Relaxed point defects in SrLaSbS4 (Pnma)

Each is one defect in a periodic cell, named by the atoms that it adds and removes. Nearby atoms may have rearranged, and its site needn't be the most stable one. Unless it was free, the lattice is the bulk crystal's, which may come from another functional.

One interstitial Sr atom (La12S48Sb12Sr13, charge +1, atomic moments summing to 0.5 μB), loosely relaxed in r2SCAN+rVV10:
85
Lattice="11.6754 0 0 0 12.3022 0 0 0 14.6252" pbc="T T T"
S 1.998 3.249 0.052
Sr 11.019 11.22 0.083
S 2.158 11.255 0.232
S 5.174 3.073 1.328
S 5.142 7.155 1.307
La 7.179 1.033 1.418
La 7.125 5.118 1.418
La 7.155 9.194 1.43
S 5.281 11.275 1.39
Sb 10.817 3.194 1.534
Sb 10.78 7.048 1.537
Sr 3.178 1.036 2.216
Sr 3.114 5.114 2.22
Sr 3.181 9.214 2.224
S 8.679 3.091 2.883
S 8.665 7.144 2.899
S 8.863 11.265 2.919
S 0.101 5.117 2.982
S 0.286 1.521 3.114
S 0.268 8.734 3.095
Sb 11.449 11.285 3.104
S 5.913 1.04 4.257
S 5.934 5.127 4.271
S 5.911 9.223 4.257
S 2.782 11.279 4.422
S 2.871 3.112 4.461
S 2.868 7.151 4.458
Sr 8.888 5.121 5.14
Sr 8.809 1.05 5.179
Sr 8.805 9.193 5.195
Sb 5.04 3.107 5.709
Sb 5.028 7.152 5.722
Sb 5.029 11.281 5.7
La 1.291 1.077 5.882
La 1.266 5.136 5.873
La 1.283 9.184 5.884
S 10.965 3.102 5.976
S 10.966 7.16 5.983
S 10.937 11.286 6.023
S 7.791 3.045 7.216
S 7.798 7.155 7.224
S 7.751 11.252 7.222
S 3.778 1.016 7.387
S 3.782 5.145 7.395
S 3.783 9.248 7.389
S 0.58 1.03 8.661
La 10.291 3.09 8.71
S 0.591 5.129 8.651
La 10.298 7.192 8.725
S 0.582 9.256 8.676
La 10.278 11.297 8.807
Sb 6.524 1.118 8.87
Sb 6.549 5.186 8.9
Sb 6.539 9.28 8.885
Sr 2.694 3.088 9.43
Sr 2.682 7.168 9.438
Sr 2.707 11.284 9.424
S 8.708 1.073 10.142
S 8.762 5.134 10.153
S 8.731 9.224 10.167
S 5.635 3.1 10.326
S 5.643 7.162 10.328
S 5.642 11.278 10.343
S 11.5 3.094 11.521
S 11.512 7.12 11.523
S 11.34 11.418 11.641
S 2.908 1.028 11.663
S 2.917 5.117 11.687
S 2.921 9.206 11.672
Sr 8.251 11.313 12.246
Sr 8.432 3.098 12.37
Sr 8.447 7.149 12.364
Sb 0.71 1.15 12.796
Sb 0.827 8.866 12.94
Sb 0.822 5.023 13.069
La 4.489 7.165 13.133
La 4.45 3.089 13.164
La 4.436 11.271 13.223
S 6.338 1.037 13.257
S 6.406 5.118 13.256
S 6.368 9.222 13.259
S 9.461 1.205 14.364
S 9.458 8.961 14.401
S 9.562 5.105 14.482
S 1.957 7.19 14.59

One interstitial La atom (La13S48Sb12Sr12, charge +3), loosely relaxed in r2SCAN+rVV10:
85
Lattice="11.6754 0 0 0 12.3022 0 0 0 14.6252" pbc="T T T"
S 2.015 3.153 0.037
S 2.016 7.117 0.033
S 1.912 11.278 0.262
La 7.231 1.099 1.331
S 5.191 3.095 1.28
La 7.165 5.126 1.34
S 5.189 7.154 1.278
La 7.228 9.143 1.327
Sb 10.93 3.151 1.492
Sb 10.932 7.103 1.493
S 5.225 11.277 1.526
Sb 11.037 11.281 1.596
Sr 3.101 5.128 2.129
Sr 3.038 1.064 2.176
Sr 3.039 9.19 2.174
S 8.781 3.144 2.753
S 8.784 7.109 2.755
S 8.578 11.272 2.851
S 0.116 1.02 3.007
S 0.156 5.125 2.991
S 0.114 9.236 3.006
S 6.262 1.631 4.136
S 6.263 8.626 4.133
S 2.906 3.095 4.423
S 5.972 5.13 4.353
S 2.907 7.163 4.424
S 2.989 11.278 4.503
La 5.84 11.279 4.492
Sr 9.135 1.092 4.957
Sr 9.068 5.125 5.003
Sr 9.137 9.158 4.962
Sb 5.051 3.216 5.719
Sb 5.05 7.043 5.722
La 1.327 1.004 5.826
La 1.325 9.252 5.829
S 11.072 3.105 5.94
La 1.367 5.129 5.878
S 11.073 7.149 5.943
S 11.078 11.281 5.855
S 7.882 11.277 6.807
S 7.908 3.155 7.225
S 7.909 7.096 7.229
S 3.807 5.132 7.431
Sb 4.917 11.275 7.534
S 3.577 1.012 7.685
S 3.575 9.241 7.686
S 0.488 0.994 8.605
S 0.489 9.26 8.607
La 10.199 11.274 8.577
La 10.367 3.096 8.738
S 0.643 5.124 8.67
La 10.37 7.157 8.741
Sb 6.716 1.405 8.815
Sb 6.72 8.85 8.813
Sb 6.67 5.126 8.868
Sr 2.593 3.068 9.611
Sr 2.59 7.19 9.609
Sr 2.295 11.281 9.796
S 5.481 11.28 9.923
S 8.751 1.03 10.145
S 8.751 9.222 10.149
S 8.807 5.128 10.202
S 5.703 3.124 10.31
S 5.706 7.129 10.308
S 11.565 3.04 11.559
S 11.564 7.215 11.556
S 11.479 11.284 11.57
S 3.011 5.131 11.728
S 2.942 1.016 11.822
S 2.944 9.241 11.819
Sr 8.582 3.07 12.41
Sr 8.582 7.184 12.415
Sr 8.608 11.28 12.472
Sb 0.678 1.073 13.009
Sb 0.683 9.173 13.012
Sb 0.85 5.122 13.058
S 6.415 0.937 13.185
La 4.522 3.078 13.171
S 6.513 5.127 13.206
La 4.527 7.184 13.17
S 6.419 9.323 13.183
La 4.387 11.28 13.318
S 9.674 1.079 14.432
S 9.679 9.172 14.435
S 9.729 5.123 14.475

One interstitial Sb atom (La12S48Sb13Sr12, charge +5), loosely relaxed in r2SCAN+rVV10:
85
Lattice="11.6754 0 0 0 12.3022 0 0 0 14.6252" pbc="T T T"
S 1.933 3.136 0.04
S 1.94 7.111 0.043
S 1.996 11.28 0.126
La 7.236 1.076 1.34
S 5.171 3.063 1.334
S 5.173 7.191 1.341
La 7.234 9.174 1.346
La 7.139 5.127 1.384
Sb 10.887 3.111 1.561
Sb 10.885 7.11 1.555
Sb 10.926 11.261 1.579
S 5.182 11.283 1.662
Sr 2.92 1.131 2.029
Sr 2.922 9.125 2.03
Sr 3.065 5.128 2.118
S 8.681 3.096 2.837
S 8.684 7.153 2.838
S 8.69 11.276 2.795
S 0.076 1.03 3.039
S 0.109 5.126 3.03
S 0.084 9.24 3.038
S 6.146 1.209 4.175
S 6.135 9.067 4.188
S 2.785 11.281 4.204
S 5.959 5.12 4.297
Sb 5.207 11.289 4.325
S 2.885 3.077 4.411
S 2.885 7.177 4.409
Sr 9.066 1.028 4.999
Sr 9.026 5.128 5.041
Sr 9.065 9.222 5.003
Sb 4.99 3.247 5.729
Sb 4.995 7.017 5.726
La 1.281 1.034 5.819
La 1.298 5.128 5.819
La 1.285 9.228 5.814
S 11.035 3.081 5.949
S 11.045 7.179 5.941
S 11.024 11.283 5.952
S 7.864 11.273 6.993
S 7.914 7.064 7.235
S 7.906 3.133 7.259
S 3.881 5.139 7.302
Sb 5.28 11.275 7.291
S 3.782 9.285 7.433
S 3.774 0.938 7.457
S 0.637 1.025 8.603
S 0.735 5.131 8.628
S 0.637 9.227 8.599
La 10.412 7.152 8.745
La 10.324 11.276 8.727
La 10.424 3.106 8.756
Sb 6.767 1.442 8.901
Sb 6.749 5.151 8.893
Sb 6.749 8.842 8.905
Sr 2.679 3.053 9.593
Sr 2.672 7.205 9.597
Sr 2.478 11.274 9.674
S 5.528 11.22 9.803
S 8.823 1.059 10.201
S 8.857 5.133 10.225
S 8.813 9.201 10.2
S 5.732 3.152 10.36
S 5.73 7.115 10.362
S 11.582 3.05 11.54
S 11.577 7.206 11.536
S 11.534 11.273 11.529
S 2.999 5.127 11.743
S 2.98 1.018 11.774
S 2.979 9.233 11.782
Sr 8.601 3.089 12.458
Sr 8.602 7.176 12.463
Sr 8.636 11.282 12.488
Sb 0.726 1.055 12.984
Sb 0.791 5.125 13.009
Sb 0.726 9.191 12.986
S 6.434 0.936 13.21
La 4.521 3.076 13.201
La 4.518 7.176 13.208
S 6.433 9.322 13.215
S 6.496 5.129 13.251
La 4.402 11.281 13.255
S 9.71 1.081 14.472
S 9.71 5.141 14.536
S 9.707 9.199 14.48

One interstitial Sb atom (La12S48Sb13Sr12, charge +3), relaxed in r2SCAN+rVV10:
85
Lattice="11.6754 0 0 0 12.3022 0 0 0 14.6252" pbc="T T T"
S 9.654 0.968 0.013
S 9.655 5.176 0.01
S 2.105 7.128 0.188
S 2.107 11.331 0.185
Sb 0.495 9.23 0.508
S 5.128 3.075 1.332
S 5.243 7.171 1.346
S 5.244 11.274 1.346
La 7.193 9.22 1.422
La 7.111 1.049 1.487
La 7.115 5.099 1.485
Sb 10.809 3.077 1.601
Sb 10.766 6.811 1.732
Sb 10.76 11.649 1.731
Sr 3.174 1.004 2.284
Sr 3.174 5.145 2.287
Sr 3.392 9.222 2.451
S 8.696 3.074 2.926
S 8.674 7.128 2.965
S 8.67 11.321 2.965
S 0.129 1.144 3.074
S 0.125 5.008 3.075
S 0.202 9.214 3.139
S 5.952 1.045 4.274
S 5.95 5.109 4.273
S 5.987 9.228 4.261
S 2.85 3.074 4.461
S 2.878 7.145 4.491
S 2.877 11.305 4.488
Sr 8.888 1.048 5.226
Sr 8.889 5.097 5.226
Sr 8.94 9.224 5.18
Sb 5.072 3.072 5.716
Sb 5.085 7.157 5.747
Sb 5.085 11.29 5.746
La 1.338 1.033 5.942
La 1.338 5.116 5.942
S 11.038 7.151 5.923
La 1.332 9.226 5.89
S 11.038 11.302 5.92
S 11.031 3.075 5.973
S 7.827 3.071 7.249
S 7.812 7.175 7.219
S 7.812 11.265 7.218
S 3.881 1.032 7.416
S 3.881 5.126 7.416
S 3.874 9.232 7.388
S 0.659 1.038 8.69
La 10.362 3.075 8.744
S 0.66 5.11 8.691
La 10.342 7.175 8.681
S 0.656 9.224 8.665
La 10.343 11.274 8.679
Sb 6.629 1.028 8.936
Sb 6.629 5.125 8.936
Sb 6.613 9.227 8.922
Sr 2.801 7.149 9.391
Sr 2.799 11.306 9.392
Sr 2.788 3.077 9.458
S 8.842 1.021 10.193
S 8.841 5.131 10.194
S 8.823 9.225 10.159
S 5.743 3.072 10.382
S 5.729 7.161 10.377
S 5.729 11.288 10.377
S 11.511 7.115 11.439
S 11.518 11.333 11.435
S 3.046 9.227 11.556
S 2.983 1.026 11.729
S 11.544 3.076 11.653
S 2.983 5.129 11.729
Sb 0.712 9.224 12.281
Sr 8.51 3.078 12.362
Sr 8.512 7.193 12.369
Sr 8.51 11.263 12.364
Sb 0.877 1.139 13.052
Sb 0.876 5.014 13.051
La 4.549 3.079 13.151
La 4.549 7.171 13.182
La 4.55 11.287 13.18
S 6.513 1.035 13.304
S 6.513 5.121 13.303
S 6.454 9.228 13.256
S 9.542 9.233 14.396
S 1.971 3.076 14.623

One interstitial Sb atom (La12S48Sb13Sr12, charge +4, atomic moments summing to 0.7 μB), loosely relaxed in r2SCAN+rVV10:
85
Lattice="11.6754 0 0 0 12.3022 0 0 0 14.6252" pbc="T T T"
S 1.966 3.134 0.028
S 1.967 7.119 0.031
S 2.005 11.278 0.122
S 5.176 3.076 1.312
S 5.173 7.176 1.318
La 7.225 1.086 1.357
La 7.143 5.129 1.379
La 7.22 9.161 1.358
Sb 10.892 7.113 1.55
Sb 10.894 3.111 1.553
S 5.193 11.281 1.628
Sb 10.92 11.266 1.591
Sr 2.939 1.121 2.045
Sr 2.94 9.135 2.045
Sr 3.074 5.128 2.116
S 8.708 3.108 2.822
S 8.709 7.143 2.827
S 8.675 11.274 2.811
S 0.078 1.031 3.034
S 0.121 5.124 3.022
S 0.079 9.233 3.031
S 6.135 1.337 4.17
S 6.129 8.93 4.177
S 2.825 11.28 4.232
S 5.961 5.122 4.304
Sb 5.29 11.283 4.322
S 2.882 3.086 4.402
S 2.883 7.172 4.4
Sr 9.045 1.035 5.013
Sr 9.023 5.127 5.037
Sr 9.044 9.216 5.019
Sb 4.998 3.227 5.72
Sb 4.998 7.036 5.723
La 1.299 1.036 5.814
La 1.313 5.131 5.83
La 1.298 9.225 5.814
S 11.035 3.085 5.948
S 11.041 7.176 5.942
S 11.048 11.284 5.929
S 7.912 11.276 7.025
S 7.91 7.077 7.244
S 7.903 3.128 7.258
S 3.837 5.136 7.34
Sb 5.259 11.276 7.328
S 3.749 0.972 7.478
S 3.756 9.255 7.458
S 0.617 1.025 8.6
S 0.701 5.128 8.637
S 0.619 9.228 8.599
La 10.406 7.158 8.75
La 10.319 11.274 8.717
La 10.41 3.1 8.759
Sb 6.763 1.419 8.901
Sb 6.722 5.144 8.883
Sb 6.749 8.86 8.908
Sr 2.684 3.061 9.564
Sr 2.677 7.197 9.562
Sr 2.469 11.276 9.668
S 5.529 11.23 9.863
S 8.816 1.053 10.208
S 8.839 5.133 10.214
S 8.81 9.202 10.208
S 5.733 3.143 10.355
S 5.731 7.118 10.356
S 11.575 3.051 11.549
S 11.571 7.202 11.546
S 11.535 11.277 11.538
S 2.998 5.132 11.728
S 2.972 1.023 11.767
S 2.967 9.229 11.77
Sr 8.597 3.088 12.456
Sr 8.598 7.174 12.462
Sr 8.633 11.281 12.493
Sb 0.731 1.058 12.992
Sb 0.8 5.124 13.007
Sb 0.728 9.19 12.991
S 6.431 0.942 13.216
La 4.519 3.085 13.187
S 6.495 5.131 13.241
La 4.517 7.18 13.193
S 6.433 9.318 13.215
La 4.411 11.279 13.235
S 9.689 1.072 14.476
S 9.7 5.136 14.523
S 9.688 9.2 14.485

One interstitial Sb atom (La12S48Sb13Sr12, charge +2, atomic moments summing to 0.6 μB), loosely relaxed in r2SCAN+rVV10:
85
Lattice="11.6754 0 0 0 12.3022 0 0 0 14.6252" pbc="T T T"
S 9.7 1.076 0.037
S 9.688 5.024 0.015
S 2.047 3.074 0.107
S 2.11 7.196 0.161
S 2.115 11.286 0.154
S 5.229 7.166 1.34
S 5.229 11.28 1.34
S 5.187 3.074 1.366
La 7.166 9.222 1.415
La 7.15 1.04 1.481
La 7.153 5.106 1.473
Sb 10.774 3.1 1.56
Sb 10.856 11.438 1.832
Sb 10.881 7.079 1.875
Sr 3.153 1.014 2.254
Sr 3.154 5.133 2.251
Sr 3.278 9.222 2.356
S 8.69 3.077 2.95
S 8.67 7.165 2.97
S 8.669 11.284 2.965
S 0.127 1.01 3.12
S 0.124 5.146 3.121
S 0.105 9.21 3.211
S 5.969 1.017 4.276
S 5.97 5.133 4.274
S 5.978 9.228 4.258
S 2.868 3.075 4.44
S 2.884 7.165 4.48
S 2.881 11.278 4.479
Sr 8.931 1.025 5.198
Sr 8.93 5.118 5.202
Sr 8.96 9.222 5.192
Sb 5.075 3.065 5.712
Sb 5.098 7.155 5.717
Sb 5.095 11.273 5.717
La 1.339 1.033 5.913
La 1.339 5.113 5.918
La 1.351 9.221 5.936
S 11.037 3.073 5.959
S 11.059 7.177 6.012
S 11.06 11.271 6.009
S 7.852 3.065 7.228
S 7.842 7.192 7.242
S 7.843 11.244 7.243
S 3.869 1.062 7.387
S 3.872 5.103 7.387
S 3.878 9.233 7.42
S 0.675 1.042 8.673
La 10.373 3.076 8.734
S 0.677 5.105 8.677
La 10.338 7.131 8.755
S 0.67 9.223 8.798
La 10.34 11.315 8.755
Sb 6.618 1.061 8.922
Sb 6.617 5.098 8.923
Sb 6.642 9.231 8.916
Sr 2.874 7.116 9.392
Sr 2.875 11.341 9.391
Sr 2.77 3.078 9.474
S 8.803 1.066 10.187
S 8.8 5.082 10.189
S 8.848 9.225 10.202
S 5.708 3.073 10.363
S 5.755 7.139 10.376
S 5.756 11.305 10.375
S 11.402 6.818 11.557
S 3.009 9.228 11.569
S 11.416 11.626 11.554
S 2.969 1.041 11.747
S 11.563 3.076 11.659
S 2.962 5.117 11.749
Sb 0.536 9.224 11.798
Sr 8.479 7.161 12.387
Sr 8.485 11.294 12.389
Sr 8.57 3.075 12.459
Sb 0.839 1.153 13.087
Sb 0.823 5.001 13.082
La 4.535 3.081 13.191
La 4.533 7.162 13.166
S 6.417 9.227 13.239
La 4.538 11.295 13.163
S 6.507 1.041 13.309
S 6.503 5.116 13.304
S 9.489 9.226 14.348
Sb 0.539 9.241 14.6

S in place of one Sr atom (La12S49Sb12Sr11, charge -2), loosely relaxed in r2SCAN+rVV10:
84
Lattice="11.6754 0 0 0 12.3022 0 0 0 14.6252" pbc="T T T"
S 9.552 0.991 0.044
S 2.032 7.327 0.127
S 2.076 3.485 0.188
S 2.688 1.509 0.485
S 5.165 11.192 1.349
S 5.316 3.23 1.389
La 7.23 5.188 1.397
S 5.209 7.199 1.359
La 7.161 9.229 1.421
La 6.976 1.028 1.53
Sb 10.873 3.008 1.687
Sb 10.964 7.182 1.651
Sb 10.804 11.334 1.679
Sr 3.099 9.288 2.219
Sr 3.258 5.128 2.335
S 8.691 3.107 2.9
S 8.75 7.203 2.913
S 8.646 11.253 2.943
S 0.153 5.122 3.065
S 0.128 9.228 3.086
S 11.593 1.033 3.181
S 5.993 5.17 4.306
S 6.009 9.211 4.316
S 6.053 1.016 4.399
S 2.905 3.073 4.45
S 2.897 7.205 4.464
S 2.902 11.263 4.467
Sr 8.963 5.126 5.139
Sr 9.005 1.027 5.151
Sr 8.97 9.223 5.17
Sb 5.031 3.043 5.745
Sb 5.111 7.168 5.725
Sb 5.045 11.271 5.733
La 1.378 1.026 5.796
La 1.359 5.113 5.877
La 1.362 9.233 5.907
S 11.054 3.09 5.984
S 11.05 7.171 5.973
S 11.067 11.262 5.991
S 7.84 7.15 7.216
S 7.891 3.082 7.261
S 7.909 11.262 7.268
S 3.837 1.051 7.406
S 3.819 5.125 7.449
S 3.825 9.228 7.479
S 0.658 1.016 8.621
S 0.636 5.121 8.639
La 10.319 7.157 8.741
S 0.628 9.191 8.688
La 10.367 3.066 8.782
La 10.374 11.268 8.787
Sb 6.637 1.015 8.929
Sb 6.596 5.084 8.921
Sb 6.604 9.226 8.936
Sr 2.714 3.07 9.495
Sr 2.74 7.154 9.484
Sr 2.721 11.256 9.481
S 8.803 1.013 10.24
S 8.767 5.102 10.201
S 8.799 9.224 10.224
S 5.702 7.171 10.348
S 5.684 3.036 10.356
S 5.695 11.276 10.351
S 11.462 7.012 11.473
S 11.509 3.094 11.571
S 11.547 11.244 11.595
S 2.946 0.979 11.687
S 2.961 5.115 11.7
S 2.993 9.201 11.697
Sr 8.556 7.166 12.442
Sr 8.583 3.067 12.502
Sr 8.598 11.272 12.51
Sb 0.653 5.099 12.826
Sb 0.822 9.149 13.032
Sb 0.939 0.762 13.191
S 6.471 5.14 13.24
La 4.484 7.168 13.199
La 4.507 11.304 13.227
S 6.478 1.018 13.3
La 4.488 3.048 13.26
S 6.472 9.222 13.252
S 9.686 5.138 14.497
S 1.87 10.973 14.529
S 9.68 9.242 14.551

S in place of one Sr atom (La12S49Sb12Sr11, charge -4), relaxed in r2SCAN+rVV10:
84
Lattice="11.6754 0 0 0 12.3022 0 0 0 14.6252" pbc="T T T"
S 9.682 1.045 0.005
S 1.8 3.462 0.009
S 1.936 7.179 0.037
S 1.802 10.884 0.007
S 3.758 1.023 0.522
La 7.252 5.22 1.389
S 5.155 7.17 1.352
La 7.249 9.122 1.38
La 6.488 1.023 1.547
S 5.242 3.495 1.486
S 5.246 10.857 1.487
Sb 10.8 2.952 1.617
Sb 10.812 11.354 1.629
Sb 10.977 7.159 1.712
Sr 3.014 5.132 2.177
Sr 3.02 9.221 2.178
S 8.589 3.067 2.857
S 8.592 11.271 2.855
S 8.759 7.177 2.966
S 11.621 1.015 3.144
S 0.103 5.16 3.128
S 0.096 9.213 3.12
S 2.911 3.124 4.45
S 6.045 5.199 4.389
S 6.045 9.158 4.385
S 2.908 11.238 4.449
S 6.017 1.034 4.455
S 2.922 7.181 4.472
Sr 9.003 1.023 5.042
Sr 8.995 5.101 5.133
Sr 8.995 9.248 5.138
La 1.396 1.033 5.764
Sb 5.023 3.112 5.766
Sb 5.145 7.183 5.759
Sb 5.017 11.253 5.77
La 1.368 5.131 5.902
La 1.365 9.229 5.904
S 11.069 3.078 5.959
S 11.056 7.18 6.013
S 11.069 11.285 5.964
S 7.918 3.09 7.222
S 7.86 7.169 7.231
S 7.914 11.24 7.231
S 3.806 1.023 7.412
S 3.786 5.107 7.507
S 3.79 9.264 7.503
S 0.654 1.024 8.587
S 0.618 5.093 8.665
S 0.624 9.262 8.667
La 10.359 3.057 8.752
La 10.335 7.182 8.796
La 10.359 11.291 8.757
Sb 6.603 1.038 8.925
Sb 6.6 5.106 8.915
Sb 6.605 9.271 8.913
Sr 2.714 3.076 9.525
Sr 2.714 11.281 9.528
Sr 2.644 7.177 9.576
S 8.789 1.026 10.194
S 8.778 5.092 10.2
S 8.776 9.264 10.208
S 5.683 7.17 10.316
S 5.696 11.315 10.349
S 5.693 3.038 10.351
S 11.449 7.175 11.378
S 11.53 2.957 11.608
S 11.526 11.397 11.608
S 2.962 1.024 11.677
S 3.002 5.115 11.729
S 3.003 9.237 11.726
Sr 8.637 7.174 12.432
Sr 8.575 3.066 12.498
Sr 8.575 11.29 12.5
Sb 0.826 1.023 13.047
Sb 0.773 5.118 13.028
Sb 0.772 9.226 13.028
S 6.507 5.148 13.228
La 4.525 7.177 13.177
S 6.509 9.202 13.221
S 6.591 1.025 13.251
La 4.443 2.999 13.366
La 4.447 11.347 13.368
S 9.74 5.103 14.495
S 9.739 9.259 14.486

S in place of one Sr atom (La12S49Sb12Sr11, charge -3, atomic moments summing to 0.7 μB), loosely relaxed in r2SCAN+rVV10:
84
Lattice="11.6754 0 0 0 12.3022 0 0 0 14.6252" pbc="T T T"
S 9.651 1.036 0.008
S 1.946 7.17 0.041
S 1.914 11.038 0.039
S 3.768 1.112 0.778
S 5.167 7.14 1.349
S 5.16 3.349 1.425
La 7.203 5.143 1.4
La 7.272 9.097 1.372
S 5.276 10.856 1.432
La 6.627 0.964 1.58
Sb 10.786 2.956 1.61
Sb 10.829 11.335 1.625
Sb 10.967 7.14 1.699
Sr 3.006 5.126 2.185
Sr 3.039 9.222 2.176
S 8.589 3.04 2.874
S 8.741 7.129 2.945
S 8.622 11.249 2.862
S 11.616 1.01 3.115
S 0.098 5.155 3.128
S 0.1 9.192 3.103
S 6.036 5.173 4.346
S 6.032 1.025 4.443
S 6.041 9.153 4.35
S 2.899 11.227 4.439
S 2.892 3.132 4.462
S 2.907 7.174 4.465
Sr 9.001 1.01 5.073
Sr 8.991 5.093 5.147
Sr 8.989 9.224 5.133
Sb 5.021 3.102 5.75
Sb 5.141 7.183 5.722
Sb 5.015 11.256 5.743
La 1.39 1.022 5.758
La 1.352 5.139 5.923
La 1.355 9.227 5.898
S 11.071 3.075 5.96
S 11.05 7.182 6.002
S 11.06 11.279 5.952
S 7.907 3.078 7.227
S 7.859 7.162 7.243
S 7.899 11.235 7.227
S 3.819 1.017 7.401
S 3.799 5.09 7.495
S 3.802 9.26 7.475
S 0.66 1.032 8.593
S 0.625 5.109 8.704
S 0.638 9.284 8.658
La 10.359 11.303 8.739
La 10.357 3.071 8.75
La 10.358 7.198 8.787
Sb 6.613 1.049 8.928
Sb 6.604 5.13 8.922
Sb 6.609 9.288 8.913
Sr 2.717 3.072 9.522
Sr 2.674 7.199 9.546
Sr 2.729 11.295 9.521
S 8.798 1.032 10.204
S 8.798 5.117 10.212
S 8.783 9.266 10.198
S 5.689 7.172 10.318
S 5.69 3.038 10.358
S 5.695 11.322 10.357
S 11.48 7.346 11.432
S 11.514 2.96 11.599
S 11.52 11.386 11.606
S 2.955 1.026 11.734
S 2.986 5.129 11.724
S 3.003 9.259 11.747
Sr 8.625 7.183 12.443
Sr 8.556 3.073 12.488
Sr 8.56 11.282 12.486
Sb 0.769 1.019 13.04
Sb 0.767 5.118 13.028
Sb 0.776 9.261 13.029
S 6.476 5.122 13.244
La 4.523 7.177 13.182
S 6.494 9.205 13.224
S 6.55 1.027 13.286
La 4.434 3.02 13.303
La 4.479 11.344 13.348
S 9.691 5.092 14.508
S 9.732 9.256 14.465
S 1.795 3.475 14.599

S in place of one La atom (La11S49Sb12Sr12, charge +1), loosely relaxed in r2SCAN+rVV10:
84
Lattice="11.6754 0 0 0 12.3022 0 0 0 14.6252" pbc="T T T"
S 1.974 7.175 0.034
S 1.997 3.089 0.076
S 1.995 11.26 0.077
S 5.169 3.08 1.342
S 5.156 7.176 1.307
S 5.167 11.269 1.343
La 7.13 1.022 1.429
La 7.125 5.117 1.401
La 7.125 9.233 1.402
Sb 10.803 7.168 1.531
Sb 10.916 3 1.651
Sb 10.918 11.348 1.651
Sr 3.053 5.104 2.169
Sr 3.051 9.248 2.17
Sr 3.097 1.025 2.304
S 8.651 7.176 2.833
S 8.691 3.059 2.892
S 8.693 11.291 2.893
S 0.118 1.026 3.032
S 0.059 9.373 3.149
S 0.06 4.982 3.152
S 5.911 1.025 4.239
S 5.984 5.15 4.238
S 5.985 9.208 4.238
S 2.84 7.18 4.412
S 2.879 3.08 4.456
S 2.883 11.274 4.456
Sr 8.948 5.201 5.017
Sr 8.95 9.15 5.016
Sr 8.769 1.025 5.162
Sb 5.059 7.176 5.633
Sb 5.019 3.098 5.663
Sb 5.025 11.252 5.663
La 1.396 5.077 5.84
La 1.39 9.285 5.843
S 11.073 7.178 5.953
S 11.24 2.63 6.092
S 11.229 11.733 6.1
S 0.826 1.026 6.49
S 8.091 3.29 7.114
S 8.1 11.068 7.104
S 7.835 7.162 7.228
S 3.844 5.155 7.377
S 3.839 9.203 7.379
S 4.043 1.031 7.599
S 0.762 1.024 8.614
S 0.621 5.071 8.6
S 0.625 9.283 8.604
La 10.377 7.183 8.731
Sb 6.673 5.171 8.823
Sb 6.655 9.17 8.836
Sb 6.403 1.02 8.883
La 10.279 3.09 8.897
La 10.274 11.254 8.895
Sr 2.856 3.129 9.44
Sr 2.85 11.229 9.443
Sr 2.708 7.178 9.458
S 8.835 1.021 10.233
S 8.797 5.166 10.205
S 8.788 9.187 10.21
S 5.75 3.011 10.32
S 5.692 7.181 10.27
S 5.745 11.326 10.32
S 11.574 7.176 11.534
S 11.557 3.046 11.572
S 11.555 11.303 11.572
S 2.922 1.027 11.705
S 2.978 5.128 11.704
S 2.978 9.228 11.706
Sr 8.571 3.055 12.462
Sr 8.582 7.177 12.451
Sr 8.573 11.299 12.47
Sb 0.764 1.027 13.048
Sb 0.801 5.139 13.002
Sb 0.798 9.22 13.002
La 4.517 7.178 13.145
La 4.486 3.062 13.184
S 6.474 5.109 13.232
S 6.473 9.246 13.234
La 4.485 11.296 13.186
S 6.452 1.026 13.261
S 9.608 1.032 14.514
S 9.683 5.277 14.555
S 9.684 9.077 14.559

S in place of one La atom (La11S49Sb12Sr12, charge -1), loosely relaxed in r2SCAN+rVV10:
84
Lattice="11.6754 0 0 0 12.3022 0 0 0 14.6252" pbc="T T T"
S 2.019 3.094 0.08
S 1.979 7.124 0.052
S 2.02 11.276 0.091
S 5.205 3.087 1.341
S 5.201 11.289 1.34
La 7.161 1.034 1.431
La 7.175 5.137 1.421
S 5.187 7.189 1.35
La 7.172 9.241 1.424
Sb 10.918 3.02 1.605
Sb 10.879 7.189 1.596
Sb 10.926 11.354 1.612
Sr 3.102 5.132 2.192
Sr 3.087 9.243 2.177
Sr 3.082 1.047 2.286
S 8.714 3.092 2.855
S 8.702 7.189 2.893
S 8.719 11.294 2.861
S 0.091 1.035 3.042
S 0.133 5.12 3.012
S 0.134 9.288 3.031
S 6.041 1.04 4.251
S 6.021 5.109 4.277
S 6.039 9.264 4.265
S 2.881 3.111 4.392
S 2.846 7.217 4.441
S 2.929 11.271 4.372
Sr 9.138 1.061 5.096
Sr 8.986 5.137 5.148
Sr 8.997 9.247 5.139
Sb 5.028 3.143 5.576
Sb 5.105 11.24 5.55
Sb 4.983 7.171 5.767
La 1.304 5.052 5.854
La 1.335 9.414 5.915
S 11.008 3.133 6.001
S 11.094 7.224 5.962
S 10.962 11.283 6.032
S 1.779 0.374 6.915
S 7.868 7.181 7.229
S 7.833 3.049 7.27
S 7.817 11.286 7.279
S 3.85 5.208 7.383
S 3.878 9.146 7.417
S 3.694 1.072 7.482
S 0.729 0.985 8.677
La 10.328 3.112 8.679
S 0.654 5.134 8.679
La 10.366 7.189 8.731
S 0.658 9.232 8.715
La 10.301 11.212 8.744
Sb 6.646 1.005 8.872
Sb 6.613 5.098 8.911
Sb 6.606 9.224 8.914
Sr 2.72 3.135 9.519
Sr 2.733 7.18 9.485
Sr 2.789 11.219 9.467
S 8.789 1.028 10.159
S 8.815 5.124 10.184
S 8.797 9.207 10.215
S 5.685 3.076 10.337
S 5.69 7.162 10.356
S 5.726 11.269 10.364
S 11.559 2.998 11.51
S 11.537 7.184 11.592
S 11.505 11.296 11.601
S 2.956 1.02 11.728
S 2.962 5.134 11.743
S 2.952 9.229 11.752
Sr 8.581 3.088 12.438
Sr 8.556 7.174 12.441
Sr 8.549 11.271 12.455
Sb 0.773 1.024 13.023
Sb 0.776 5.136 13.027
Sb 0.748 9.233 13.023
La 4.505 3.076 13.191
La 4.511 7.177 13.175
La 4.497 11.289 13.192
S 6.471 1.035 13.255
S 6.47 5.121 13.263
S 6.456 9.233 13.265
S 9.63 1.056 14.489
S 9.655 5.195 14.498
S 9.635 9.182 14.49
